Relaxed point defects in CsAuI2Br (I4/mmm)

Each is one defect in a periodic cell, named by the atoms that it adds and removes. Nearby atoms may have rearranged, and its site needn't be the most stable one. Unless it was free, the lattice is the bulk crystal's, which may come from another functional.

One Cs vacancy (Au10Br10Cs9I20, charge -1), relaxed in r2SCAN+rVV10:
49
Lattice="8.1536 -8.1536 0 0 -8.1536 -11.4495 12.2304 4.0768 -5.7248" pbc="T T T"
Br 16.246 -8.092 -14.727
Cs 16.451 -12.247 -14.317
Cs 12.185 -8.076 -14.312
Br 12.135 -12.316 -13.912
Br 12.146 -4.272 -13.908
I 6.266 -10.009 -11.662
I 14.461 -10.011 -11.628
Au 12.241 -12.229 -11.455
I 10.098 -10.12 -11.471
Au 8.15 -8.17 -11.46
Au 16.333 -8.151 -11.453
I 6.208 -6.209 -11.48
Au 12.236 -4.089 -11.461
I 10.12 -1.952 -11.459
I 14.357 -6.223 -11.429
I 10.025 -14.455 -11.312
I 10.024 -6.312 -11.278
I 18.189 -6.285 -11.255
Br 4.263 -3.987 -9.008
Br 12.32 -3.98 -9.004
Cs 12.322 -0.082 -8.652
Cs 4.191 -8.277 -8.593
Cs 12.233 -8.309 -8.597
Cs 8.08 -4.019 -8.602
Cs 16.243 -3.982 -8.596
Br 16.198 -8.252 -8.184
Br 8.091 -8.096 -8.188
I 2.216 -5.938 -5.893
I 10.348 -5.928 -5.876
I 10.363 2.207 -5.894
I 10.259 -10.285 -5.733
Au 8.155 -8.138 -5.738
I 6.028 -6.018 -5.719
I 14.181 -6.022 -5.745
Au 4.07 -4.069 -5.727
Au 12.222 -4.08 -5.733
I 10.277 -2.124 -5.727
Au 8.149 0.004 -5.732
Au 16.292 -0.01 -5.729
I 5.948 -2.214 -5.562
I 14.084 -2.217 -5.594
Br 8.222 -8.095 -3.279
Br 8.243 0.113 -3.28
Cs 3.984 0.079 -2.874
Cs 8.218 -4.172 -2.81
Br 4.028 -4.162 -2.462
Au 8.15 -8.152 -0.018
I 6.201 -6.202 0.001
I 1.949 -1.948 -0.042

One Au vacancy (Au9Br10Cs10I20, charge +1), loosely relaxed in r2SCAN+rVV10:
49
Lattice="8.1536 -8.1536 0 0 -8.1536 -11.4495 12.2304 4.0768 -5.7248" pbc="T T T"
Br 16.324 -8.084 -14.683
Cs 16.408 -12.331 -14.364
Cs 12.174 -8.099 -14.337
Br 12.259 -4.067 -14.007
Br 12.255 -12.198 -13.903
I 6.35 -9.914 -11.564
I 14.303 -10.187 -11.492
Au 16.269 -8.2 -11.465
Au 8.236 -8.053 -11.451
I 14.386 -6.276 -11.483
Au 12.313 -4.003 -11.54
I 10.026 -1.942 -11.492
I 6.027 -14.099 -11.416
Au 12.234 -12.207 -11.412
I 10.116 -9.965 -11.432
I 18.206 -6.269 -11.398
I 6.331 -6.166 -11.444
I 10.234 -14.172 -11.344
I 10.133 -6.187 -11.341
Br 12.322 -3.985 -9.073
Br 4.179 -3.953 -8.918
Cs 8.153 -12.155 -8.568
Cs 4.1 -8.16 -8.608
Cs 12.268 -8.181 -8.601
Cs 8.12 -4.054 -8.579
Cs 16.292 -4.072 -8.572
Cs 12.234 -0.078 -8.612
Br 16.208 -8.281 -8.259
Br 8.066 -8.25 -8.108
I 2.19 -5.959 -5.789
I 10.255 -6.042 -5.839
Au 8.159 -0.024 -5.766
I 10.156 1.943 -5.84
I 14.362 1.867 -5.76
I 10.356 -10.298 -5.686
I 14.061 -6.067 -5.732
I 5.994 -5.965 -5.695
Au 12.154 -4.183 -5.729
Au 4.125 -4.028 -5.711
I 10.28 -2.267 -5.746
I 6.091 -2.04 -5.684
Au 8.08 -8.227 -5.64
I 14.034 -2.318 -5.617
Br 8.132 -0.033 -3.275
Br 8.129 -8.166 -3.174
Cs 8.215 -4.133 -2.842
Cs 3.978 0.1 -2.814
Br 4.066 -4.148 -2.498
Au 4.078 -4.08 -0.003

One Au vacancy (Au9Br10Cs10I20, charge -1), relaxed in r2SCAN+rVV10:
49
Lattice="8.1536 -8.1536 0 0 -8.1536 -11.4495 12.2304 4.0768 -5.7248" pbc="T T T"
Au 12.22 -4.092 -17.079
Br 16.422 -8.033 -14.738
Cs 16.568 -12.317 -14.318
Cs 12.152 -7.888 -14.325
Br 12.161 -4.143 -13.961
Br 12.132 -12.33 -13.901
I 14.432 -10.029 -11.68
I 6.342 -9.951 -11.561
Au 12.24 -12.218 -11.453
I 10.148 -10.061 -11.455
Au 16.312 -8.157 -11.452
I 14.422 -6.273 -11.451
I 10.044 -1.892 -11.46
Au 8.224 -8.081 -11.443
I 6.246 -6.155 -11.434
I 10.022 -14.44 -11.346
I 10.1 -6.216 -11.339
I 18.192 -6.286 -11.223
Br 4.191 -3.953 -9
Br 12.311 -4.006 -8.938
Cs 8.092 -12.303 -8.578
Cs 3.99 -8.218 -8.575
Cs 12.291 -8.076 -8.6
Cs 8.242 -4.012 -8.608
Cs 16.045 -3.992 -8.58
Cs 12.318 -0.272 -8.574
Br 8.035 -8.286 -8.176
Br 16.192 -8.264 -8.164
I 10.364 2.201 -6.006
I 2.131 -6.021 -5.841
I 10.357 -5.938 -5.837
Au 12.24 -4.061 -5.823
I 10.23 -10.33 -5.723
Au 8.142 -8.17 -5.722
I 5.98 -6.084 -5.741
I 14.19 -6.022 -5.676
Au 4.004 -4.154 -5.736
I 10.274 -2.119 -5.675
Au 8.126 -0.024 -5.708
I 5.884 -2.282 -5.63
I 14.097 -2.202 -5.446
Br 8.245 -8.063 -3.275
Br 8.201 0.043 -3.255
Cs 8.204 -4.14 -2.862
Cs 4.023 0.062 -2.862
Br 4.031 -4.127 -2.472
I 6.195 -6.207 -0.05
Au 4.105 -4.051 -0.019
I 1.962 -1.95 -0.049

One Au vacancy (Au9Br10Cs10I20, charge -3), loosely relaxed in r2SCAN+rVV10:
49
Lattice="8.1536 -8.1536 0 0 -8.1536 -11.4495 12.2304 4.0768 -5.7248" pbc="T T T"
Cs 16.472 -12.326 -14.419
Cs 12.13 -7.973 -14.413
Br 16.486 -8.002 -14.303
Br 12.179 -4.15 -13.958
Br 12.167 -12.333 -13.938
I 14.362 -10.1 -11.587
I 6.283 -10.042 -11.638
Au 8.157 -8.166 -11.462
Au 12.257 -4.059 -11.483
Au 12.151 -12.33 -11.415
I 2.203 -10.331 -11.436
I 10.147 -10.143 -11.425
Au 16.268 -8.209 -11.432
I 6.173 -6.182 -11.418
I 14.297 -6.244 -11.387
I 10.082 -2.021 -11.4
I 10.035 -6.291 -11.267
I 9.984 -14.481 -11.209
I 18.177 -6.326 -11.146
Br 12.372 -3.932 -9.011
Br 4.231 -3.944 -8.914
Cs 7.994 -12.242 -8.637
Cs 4.077 -8.319 -8.624
Cs 12.337 -8.262 -8.592
Cs 8.053 -3.971 -8.587
Cs 16.311 -3.917 -8.557
Cs 12.387 0.009 -8.544
Br 16.156 -8.291 -8.261
Br 8.016 -8.299 -8.167
I 2.216 -5.904 -6.04
I 10.407 2.253 -5.97
I 10.361 -5.943 -5.914
I 10.302 -10.216 -5.777
I 6.087 -5.995 -5.793
I 14.224 -6.049 -5.76
I 10.243 -2.092 -5.751
Au 8.243 0.098 -5.762
Au 8.133 -8.171 -5.696
Au 12.234 -4.069 -5.716
Au 4.123 -4.021 -5.744
I 6.03 -2.131 -5.588
I 14.101 -2.188 -5.543
Br 8.207 -8.084 -3.221
Br 8.224 0.102 -3.24
Br 3.891 -4.239 -2.879
Cs 8.262 -4.258 -2.766
Cs 3.914 0.101 -2.76
I 5.962 -5.977 -0.027
Au 4.081 -4.078 -0.006

One Au vacancy (Au9Br10Cs10I20, charge +2, atomic moments summing to 0.8 μB), loosely relaxed in r2SCAN+rVV10:
49
Lattice="8.1536 -8.1536 0 0 -8.1536 -11.4495 12.2304 4.0768 -5.7248" pbc="T T T"
Br 16.33 -8.084 -14.689
Cs 16.393 -12.312 -14.359
Cs 12.218 -8.117 -14.331
Br 12.292 -4.013 -14.022
Br 12.272 -12.157 -13.909
Au 12.336 -3.962 -11.558
I 14.324 -10.243 -11.475
I 6.354 -9.892 -11.529
Au 16.276 -8.175 -11.455
Au 8.246 -8.033 -11.453
I 14.415 -6.264 -11.476
I 10.019 -1.902 -11.483
I 6.007 -14.118 -11.417
I 10.311 -14.094 -11.37
Au 12.258 -12.161 -11.419
I 10.103 -9.941 -11.445
I 6.35 -6.165 -11.45
I 18.226 -6.25 -11.389
I 10.152 -6.165 -11.348
Br 12.331 -3.957 -9.093
Br 4.17 -3.934 -8.924
Cs 8.139 -12.162 -8.589
Cs 4.111 -8.161 -8.615
Cs 12.255 -8.168 -8.616
Cs 8.133 -4.065 -8.564
Cs 16.28 -4.072 -8.564
Cs 12.25 -0.072 -8.591
Br 16.216 -8.302 -8.253
Br 8.055 -8.277 -8.087
I 10.233 -6.064 -5.834
I 2.166 -5.98 -5.791
Au 8.133 -0.071 -5.759
I 10.078 1.862 -5.814
I 14.39 1.886 -5.758
I 10.364 -10.338 -5.698
I 14.043 -6.064 -5.731
I 5.973 -5.968 -5.7
Au 12.142 -4.202 -5.725
Au 4.116 -4.055 -5.723
I 10.289 -2.291 -5.731
I 6.069 -1.987 -5.701
Au 8.054 -8.27 -5.622
I 14.028 -2.342 -5.649
Br 8.115 -0.076 -3.269
Br 8.096 -8.219 -3.159
Cs 8.173 -4.114 -2.849
Cs 3.994 0.08 -2.82
Br 4.061 -4.146 -2.496
Au 4.08 -4.081 -0.005

One Au vacancy (Au9Br10Cs10I20, charge -2, atomic moments summing to 0.8 μB), relaxed in r2SCAN+rVV10:
49
Lattice="8.1536 -8.1536 0 0 -8.1536 -11.4495 12.2304 4.0768 -5.7248" pbc="T T T"
Br 16.434 -8.04 -14.548
Cs 16.491 -12.348 -14.436
Cs 12.11 -7.961 -14.426
Br 12.208 -4.112 -13.967
Br 12.155 -12.338 -13.921
I 14.371 -10.096 -11.647
I 6.324 -9.997 -11.628
Au 16.263 -8.21 -11.492
Au 12.261 -4.055 -11.5
I 10.066 -2.001 -11.466
Au 12.147 -12.331 -11.425
I 2.157 -10.305 -11.442
I 10.145 -10.101 -11.443
Au 8.188 -8.133 -11.446
I 14.317 -6.255 -11.447
I 6.21 -6.185 -11.431
I 10.053 -6.267 -11.263
I 18.158 -6.328 -11.29
I 9.974 -14.483 -11.234
Br 12.351 -3.957 -9.034
Br 4.221 -3.949 -8.946
Cs 8.073 -12.251 -8.64
Cs 12.349 -8.272 -8.59
Cs 4.045 -8.241 -8.641
Cs 8.039 -3.96 -8.588
Cs 16.343 -3.994 -8.54
Cs 12.311 0.019 -8.542
Br 16.169 -8.285 -8.231
Br 8.035 -8.274 -8.145
I 10.338 -5.968 -5.917
I 2.235 -5.898 -5.889
I 10.417 2.249 -5.943
Au 8.245 0.098 -5.753
I 10.316 -10.239 -5.715
Au 8.129 -8.175 -5.679
I 6.069 -5.979 -5.726
I 14.181 -6.048 -5.748
Au 12.202 -4.103 -5.732
Au 4.131 -4.017 -5.688
I 10.248 -2.132 -5.733
I 14.065 -2.24 -5.553
I 6.021 -2.131 -5.532
Br 8.236 0.105 -3.257
Br 8.179 -8.121 -3.212
Cs 8.281 -4.27 -2.754
Cs 3.897 0.12 -2.744
Br 3.954 -4.195 -2.64
I 6.001 -6.001 -0.013
Au 4.078 -4.078 -0.007

One I vacancy (Au10Br10Cs10I19, charge +1), relaxed in r2SCAN+rVV10:
49
Lattice="8.1536 -8.1536 0 0 -8.1536 -11.4495 12.2304 4.0768 -5.7248" pbc="T T T"
Br 16.39 -8.01 -14.737
Cs 16.392 -12.256 -14.251
Cs 12.217 -8.101 -14.22
Br 11.958 -12.496 -13.871
Br 12.213 -4.145 -13.946
I 6.257 -10.015 -11.649
I 6.352 -14.438 -11.461
Au 4.082 -12.184 -11.462
I 10.084 -10.192 -11.453
I 14.445 -10.026 -11.511
Au 8.132 -8.168 -11.474
I 6.117 -6.208 -11.458
Au 12.286 -4.041 -11.492
I 10.139 -1.947 -11.469
Au 12.116 -12.341 -11.438
Au 16.322 -8.151 -11.425
I 14.371 -6.182 -11.433
I 10.007 -6.316 -11.305
I 18.199 -6.279 -11.271
Br 4.018 -4.132 -8.998
Br 12.329 -3.976 -9.036
Cs 12.272 -8.208 -8.616
Cs 8.11 -4.036 -8.614
Cs 16.231 -3.938 -8.602
Cs 12.344 -0.121 -8.641
Cs 8.044 -12.071 -8.549
Cs 4.213 -8.256 -8.545
Br 8.127 -8.177 -8.167
Br 16.235 -8.21 -8.18
I 2.26 -5.879 -5.872
I 10.391 -5.907 -5.882
Au 20.239 -4.228 -5.805
I 10.175 1.962 -5.784
I 14.016 2.164 -5.776
I 10.298 -10.25 -5.731
Au 8.211 -8.09 -5.708
I 6.057 -5.993 -5.731
I 14.177 -5.911 -5.731
Au 4.131 -4.014 -5.742
Au 12.276 -4.032 -5.718
I 10.378 -2.15 -5.723
Au 8.163 0.017 -5.717
I 6.036 -2.121 -5.612
I 14.158 -2.146 -5.54
Br 8.268 -8.02 -3.245
Br 8.193 0.055 -3.248
Cs 8.172 -4.1 -2.908
Cs 4.05 0.035 -2.923
Br 4.03 -4.12 -2.467

One I vacancy (Au10Br10Cs10I19, charge -1), relaxed in r2SCAN+rVV10:
49
Lattice="8.1536 -8.1536 0 0 -8.1536 -11.4495 12.2304 4.0768 -5.7248" pbc="T T T"
Au 16.284 -8.167 -17.153
Br 16.361 -8.064 -14.701
Cs 16.544 -12.271 -14.412
Cs 12.227 -7.925 -14.431
Br 11.814 -12.628 -13.879
Br 12.258 -4.07 -13.901
I 14.374 -10.092 -11.714
Au 11.976 -12.477 -11.451
I 10.046 -10.193 -11.491
I 6.249 -10.059 -11.534
Au 8.116 -8.191 -11.475
I 6.107 -6.261 -11.479
Au 8.483 -15.964 -11.428
I 6.648 -14.16 -11.392
I 2.153 -9.631 -11.419
Au 16.258 -8.212 -11.447
I 14.327 -6.219 -11.43
Au 12.245 -4.083 -11.437
I 10.105 -1.984 -11.442
I 9.992 -6.327 -11.347
I 18.136 -6.334 -11.256
Br 3.913 -4.239 -9.015
Br 12.268 -4.054 -8.975
Cs 12.258 -8.224 -8.636
Cs 8.091 -4.043 -8.639
Cs 8.106 -12.133 -8.499
Cs 4.151 -8.195 -8.506
Cs 16.376 -3.926 -8.5
Cs 12.395 0.069 -8.486
Br 8.032 -8.268 -8.18
Br 16.164 -8.298 -8.245
I 10.344 -5.939 -5.895
I 10.275 2.114 -5.918
Au 8.164 0.015 -5.76
I 10.337 -10.281 -5.716
Au 8.123 -8.182 -5.717
I 6.029 -5.957 -5.746
I 14.157 -5.99 -5.744
I 2.209 -5.936 -5.739
Au 12.237 -4.065 -5.711
Au 4.114 -4.034 -5.731
I 6.02 -2.135 -5.708
I 10.326 -2.13 -5.714
I 14.133 -2.197 -5.495
Br 8.198 -8.099 -3.264
Br 8.14 -0.02 -3.267
Cs 8.116 -4.088 -2.924
Cs 4.079 -0.02 -2.933
Br 3.995 -4.162 -2.435

One I vacancy (Au10Br10Cs10I19, charge +2, atomic moments summing to 0.8 μB), relaxed in r2SCAN+rVV10:
49
Lattice="8.1536 -8.1536 0 0 -8.1536 -11.4495 12.2304 4.0768 -5.7248" pbc="T T T"
Br 16.343 -8.019 -14.726
Cs 12.272 -8.063 -14.253
Cs 16.245 -12.216 -14.23
Br 12.089 -12.503 -13.879
Br 12.2 -4.057 -13.925
Au 4.059 -12.13 -11.458
I 6.4 -10.27 -11.523
Au 8.162 -8.265 -11.458
I 9.977 -6.328 -11.451
Au 12.246 -4.01 -11.47
Au 12.146 -12.455 -11.436
I 10.174 -10.268 -11.446
I 14.385 -9.972 -11.428
Au 16.296 -8.123 -11.413
I 6.119 -6.308 -11.441
I 14.385 -6.128 -11.432
I 10.069 -1.95 -11.435
I 18.222 -6.277 -11.335
Br 3.951 -4.327 -8.995
Br 12.259 -3.987 -9.017
Cs 12.179 -8.046 -8.673
Cs 8.132 -4.092 -8.638
Cs 16.273 -3.982 -8.614
Cs 12.303 -0.025 -8.61
Cs 8.127 -12.257 -8.496
Cs 4.203 -8.227 -8.517
Br 16.334 -8.162 -8.168
Br 8.122 -8.111 -8.168
I 5.987 -2.045 -5.936
I 10.29 -10.231 -5.764
I 10.403 -5.918 -5.809
I 14.153 -5.925 -5.76
Au 20.194 -4.195 -5.801
I 18.492 -2.229 -5.755
Au 8.21 -8.044 -5.708
I 2.259 -5.899 -5.728
I 6.051 -5.937 -5.698
Au 4.115 -3.988 -5.721
Au 12.301 -4.012 -5.723
I 10.425 -2.122 -5.707
Au 8.175 -0.006 -5.702
I 10.103 2.008 -5.714
I 14.222 -2.1 -5.634
Br 8.255 -8.023 -3.242
Br 8.154 -0.025 -3.235
Cs 8.233 -4.076 -2.988
Cs 4.141 -0.053 -2.934
Br 4.037 -4.022 -2.471
I 1.807 -1.791 -0.023

One Br vacancy (Au10Br9Cs10I20, charge +1), relaxed in r2SCAN+rVV10:
49
Lattice="8.1536 -8.1536 0 0 -8.1536 -11.4495 12.2304 4.0768 -5.7248" pbc="T T T"
I 18.445 -10.283 -17.087
I 14.197 -6.007 -17.103
Au 12.229 -4.085 -17.088
Br 16.456 -8.002 -14.726
Cs 16.18 -12.327 -14.36
Cs 12.146 -8.285 -14.36
Br 12.129 -12.332 -13.909
I 14.463 -9.995 -11.658
I 6.358 -9.932 -11.591
Au 4.14 -12.175 -11.452
Au 12.241 -12.222 -11.459
I 10.144 -10.053 -11.491
Au 8.248 -8.06 -11.547
Au 16.32 -8.136 -11.522
I 10.173 -6.154 -11.484
I 6.274 -6.146 -11.473
I 14.292 -6.13 -11.448
I 10.193 -1.984 -11.417
I 18.177 -6.281 -11.308
Au 12.254 -4.042 -11.294
I 10.017 -14.454 -11.171
Br 4.18 -3.973 -9.011
Br 12.284 -4.03 -8.768
Cs 8.094 -11.984 -8.61
Cs 4.317 -8.216 -8.619
Cs 12.301 -8.243 -8.594
Cs 8.076 -4.003 -8.59
Cs 16.281 -4.009 -8.535
Cs 12.305 -0.028 -8.529
Br 16.209 -8.268 -8.235
Br 8.124 -8.192 -8.192
I 2.084 -6.058 -5.953
I 10.333 -5.949 -5.866
I 5.968 -6.063 -5.75
Au 4.007 -4.146 -5.782
Au 8.096 -0.054 -5.78
I 10.252 -10.332 -5.728
Au 8.15 -8.155 -5.729
I 14.167 -6.055 -5.748
Au 12.219 -4.088 -5.75
I 10.247 -2.147 -5.733
I 10.359 2.202 -5.735
I 5.895 -2.28 -5.616
I 14.092 -2.213 -5.564
Br 8.177 -8.118 -3.268
Br 8.135 0.006 -3.325
Cs 8.194 -4.19 -2.853
Cs 3.985 0.062 -2.862
Br 4.058 -4.115 -2.454

One Br vacancy (Au10Br9Cs10I20, charge -1), relaxed in r2SCAN+rVV10:
49
Lattice="8.1536 -8.1536 0 0 -8.1536 -11.4495 12.2304 4.0768 -5.7248" pbc="T T T"
I 18.409 -10.279 -17.052
Au 16.314 -8.134 -17.124
I 14.173 -6.029 -17.086
Au 12.217 -4.073 -17.038
Br 16.418 -8.012 -14.67
Cs 16.157 -12.308 -14.303
Cs 12.153 -8.28 -14.326
Br 12.105 -12.346 -13.884
I 14.091 -5.922 -11.898
Au 12.237 -4.08 -11.777
I 10.376 -2.241 -11.848
I 6.308 -10.009 -11.592
I 14.477 -9.954 -11.596
Au 8.192 -8.124 -11.481
Au 16.322 -8.144 -11.46
I 10.073 -6.237 -11.526
Au 12.222 -12.237 -11.422
I 10.141 -10.078 -11.427
I 6.217 -6.19 -11.423
I 10.008 -14.444 -11.156
I 18.159 -6.342 -11.191
Br 4.2 -3.955 -8.97
Cs 12.38 -7.942 -8.702
Br 12.351 -4.018 -8.741
Cs 8.305 -3.93 -8.687
Cs 8.075 -11.978 -8.553
Cs 4.347 -8.219 -8.576
Cs 16.073 -4.069 -8.633
Cs 12.257 -0.298 -8.638
Br 8.145 -8.176 -8.165
Br 16.254 -8.206 -8.192
I 2.182 -5.974 -5.98
I 10.343 -5.948 -5.756
Au 12.227 -4.085 -5.761
I 10.256 -10.313 -5.701
Au 8.168 -8.14 -5.695
I 14.187 -6.068 -5.659
I 6.018 -6.03 -5.721
Au 4.053 -4.1 -5.735
I 10.243 -2.129 -5.663
Au 8.138 -0.017 -5.727
I 10.355 2.218 -5.687
I 5.919 -2.219 -5.554
I 14.104 -2.217 -5.515
Br 8.182 0.029 -3.263
Br 8.216 -8.077 -3.226
Cs 8.186 -4.186 -2.827
Cs 3.967 0.04 -2.829
Br 3.993 -4.173 -2.413

One interstitial Cs atom (Au10Br10Cs11I20, charge +1), relaxed in r2SCAN+rVV10:
51
Lattice="8.1536 -8.1536 0 0 -8.1536 -11.4495 12.2304 4.0768 -5.7248" pbc="T T T"
Br 16.278 -8.075 -14.755
Cs 16.187 -12.371 -14.644
Cs 12.258 -8.128 -14.405
Br 12.098 -12.156 -13.895
Br 12.318 -4.201 -13.923
I 14.601 -10.224 -11.913
I 9.856 -6.118 -11.886
I 6.136 -6.227 -11.578
I 10.161 -1.975 -11.582
I 6.276 -9.982 -11.461
Au 16.306 -8.25 -11.518
Au 8.137 -8.102 -11.545
Au 12.261 -4.083 -11.472
Au 12.228 -12.265 -11.447
I 9.968 -14.441 -11.344
I 10.21 -9.948 -11.286
I 14.234 -6.393 -11.304
I 18.095 -6.322 -11.349
Br 4.166 -4.392 -9.002
Br 12.257 -3.791 -9.026
Cs 12.319 0.057 -8.669
Cs 8.006 -12.151 -8.623
Cs 13.417 -9.325 -8.627
Cs 3.944 -8.282 -8.551
Cs 10.914 -6.957 -8.589
Cs 8.104 -4.067 -8.644
Cs 16.249 -4.004 -8.637
Br 16.624 -8.274 -8.236
Br 7.702 -8.128 -8.217
I 13.984 -6.17 -5.963
I 10.323 -10.12 -5.928
I 2.141 -5.819 -5.931
I 10.341 2.204 -5.865
Au 8.008 -8.118 -5.771
I 14.042 -2.276 -5.81
Au 8.163 -0.038 -5.795
Au 16.237 0.009 -5.754
I 5.926 -6.019 -5.676
Au 12.135 -4.105 -5.702
Au 20.329 -4.064 -5.746
Au 4.049 -4.013 -5.726
I 10.276 -2.096 -5.661
I 18.359 -2.124 -5.719
I 10.128 -5.783 -5.312
I 6.022 -2.318 -5.286
Br 8.115 -8.181 -3.319
Br 8.043 0.085 -3.348
Cs 3.973 0.015 -2.819
Cs 8.161 -4.035 -2.601
Br 3.982 -4.136 -2.477
I 1.919 -1.929 -0.059

One interstitial Au atom (Au11Br10Cs10I20, charge +1), relaxed in r2SCAN+rVV10:
51
Lattice="8.1536 -8.1536 0 0 -8.1536 -11.4495 12.2304 4.0768 -5.7248" pbc="T T T"
Br 16.352 -8.11 -14.74
Cs 12.169 -8.292 -14.536
Cs 16.301 -12.24 -14.432
Br 12.148 -12.21 -13.972
Br 12.079 -4.091 -13.913
I 6.244 -10.123 -11.731
I 14.428 -10.006 -11.583
I 6.037 -6.253 -11.566
Au 12.204 -12.164 -11.515
I 10.077 -10.043 -11.485
Au 8.014 -8.211 -11.508
Au 16.356 -8.197 -11.462
I 14.638 -6.118 -11.455
Au 12.269 -3.788 -11.479
I 10.064 -1.952 -11.458
Au 12.116 -6.603 -11.359
I 18.25 -6.334 -11.356
I 10.047 -14.458 -11.317
I 9.6 -6.123 -11.22
Br 4.119 -4.011 -9.057
Br 12.443 -3.741 -9.029
Cs 8.087 -12.181 -8.65
Cs 4.269 -8.256 -8.722
Cs 16.351 -3.904 -8.56
Cs 12.313 0.004 -8.602
Cs 7.939 -3.865 -8.474
Cs 12.365 -8.472 -8.366
Br 8.123 -8.316 -8.216
Br 16.213 -8.236 -8.196
I 2.33 -5.947 -6.114
I 10.359 -5.961 -5.999
I 10.368 2.224 -5.868
Au 8.184 -8.201 -5.76
I 6.083 -6.056 -5.767
I 14.194 -6.047 -5.762
Au 12.231 -4.117 -5.803
I 10.28 -2.167 -5.801
I 10.288 -10.363 -5.706
Au 4.159 -4.088 -5.747
I 14.099 -2.25 -5.681
Au 8.184 0 -5.744
Au 16.28 -0.029 -5.749
I 5.996 -2.227 -5.377
Br 8.225 -8.11 -3.306
Br 8.308 0.101 -3.292
Cs 8.308 -4.237 -2.888
Cs 3.907 0.087 -2.919
Br 3.967 -4.177 -2.478
Au 8.167 -8.154 -0.018
I 6.239 -6.201 -0.02
I 1.942 -1.948 -0.009

One interstitial Au atom (Au11Br10Cs10I20, charge +3), loosely relaxed in r2SCAN+rVV10:
51
Lattice="8.1536 -8.1536 0 0 -8.1536 -11.4495 12.2304 4.0768 -5.7248" pbc="T T T"
Br 16.3 -8.054 -14.787
Cs 16.384 -12.234 -14.278
Cs 12.257 -7.984 -14.309
Br 12.306 -12.278 -13.862
Br 12.164 -4.148 -13.912
I 9.927 -14.413 -11.453
I 6.446 -10.148 -11.476
I 14.459 -9.88 -11.521
Au 8.254 -8.202 -11.494
Au 16.393 -8.08 -11.46
I 6.227 -6.185 -11.525
I 14.581 -6.028 -11.531
Au 12.263 -4.043 -11.451
Au 12.435 -12.4 -11.396
I 10.473 -10.385 -11.403
I 18.357 -6.295 -11.408
I 10.024 -1.998 -11.38
I 10.09 -6.284 -11.284
Au 9.393 -9.32 -9.235
Br 12.333 -3.971 -8.989
Br 4.375 -4.334 -8.941
Cs 3.992 -8.204 -8.722
Cs 7.818 -12.628 -8.623
Cs 12.738 -7.779 -8.645
Cs 16.213 -3.991 -8.57
Cs 8.186 -3.898 -8.477
Cs 12.214 -0.086 -8.536
Br 16.402 -8.197 -8.091
Br 7.755 -7.707 -8.138
I 10.22 -10.159 -6.534
Au 3.973 -3.928 -5.932
I 10.463 -6.04 -5.795
I 2.095 -5.839 -5.81
Au 20.3 -4.076 -5.779
I 14.088 2.129 -5.791
I 10.275 2.19 -5.83
Au 8.029 -7.913 -5.687
I 5.864 -2.019 -5.724
I 14.242 -5.988 -5.59
I 5.835 -5.886 -5.568
Au 12.294 -4.088 -5.638
I 10.372 -2.158 -5.581
I 14.125 -2.145 -5.583
Au 8.216 -0.051 -5.613
Br 8.255 -8.145 -3.278
Br 8.247 -0.035 -3.132
Cs 8.158 -4.116 -2.921
Cs 4.076 -0.032 -2.79
Br 3.965 -4.029 -2.531
I 6.132 -6.202 -0.121
Au 4.013 -4.02 -0.074

One interstitial Au atom (Au11Br10Cs10I20, charge -1), relaxed in r2SCAN+rVV10:
51
Lattice="8.1536 -8.1536 0 0 -8.1536 -11.4495 12.2304 4.0768 -5.7248" pbc="T T T"
I 18.462 -10.388 -17.129
Au 12.242 -4.136 -17.143
Br 16.24 -8.253 -14.689
Cs 16.316 -12.336 -14.326
Cs 12.177 -8.192 -14.326
Br 12.116 -12.332 -13.986
Br 12.264 -4.083 -13.916
Au 8.045 -8.275 -11.715
I 6.076 -10.322 -11.557
I 14.442 -10.06 -11.633
Au 12.225 -12.248 -11.517
I 10.075 -10.004 -11.516
I 6.266 -6.294 -11.54
I 14.425 -6.227 -11.462
Au 16.33 -8.168 -11.44
Au 12.432 -3.916 -11.439
I 10.126 -1.91 -11.45
I 10.074 -14.48 -11.331
I 10.326 -5.938 -11.308
I 18.206 -6.289 -11.168
Au 9.144 -7.16 -9.384
Br 4.143 -4.024 -9.047
Br 12.587 -3.785 -8.958
Cs 4.045 -8.284 -8.668
Cs 8.175 -12.313 -8.642
Cs 12.578 -8.361 -8.583
Cs 16.295 -3.993 -8.564
Cs 7.935 -3.756 -8.557
Cs 12.347 -0.088 -8.591
Br 16.333 -8.174 -8.204
Br 7.747 -8.601 -7.986
I 10.327 -6.013 -6.259
I 2.286 -5.968 -5.952
Au 12.232 -4.129 -5.825
I 10.339 2.141 -5.816
I 10.359 -10.32 -5.691
I 6.065 -5.969 -5.676
I 14.181 -6.024 -5.742
Au 4.163 -4.042 -5.715
I 10.336 -2.179 -5.748
Au 16.236 -0.136 -5.719
Au 8.19 -0.011 -5.717
I 14.125 2.066 -5.723
Au 8.187 -8.161 -5.575
I 14.131 -2.223 -5.576
I 6.049 -2.116 -5.495
Br 8.415 -7.921 -3.153
Br 8.232 0.03 -3.231
Cs 4.074 0.064 -2.85
Cs 8.265 -4.099 -2.829
Br 3.919 -4.306 -2.478
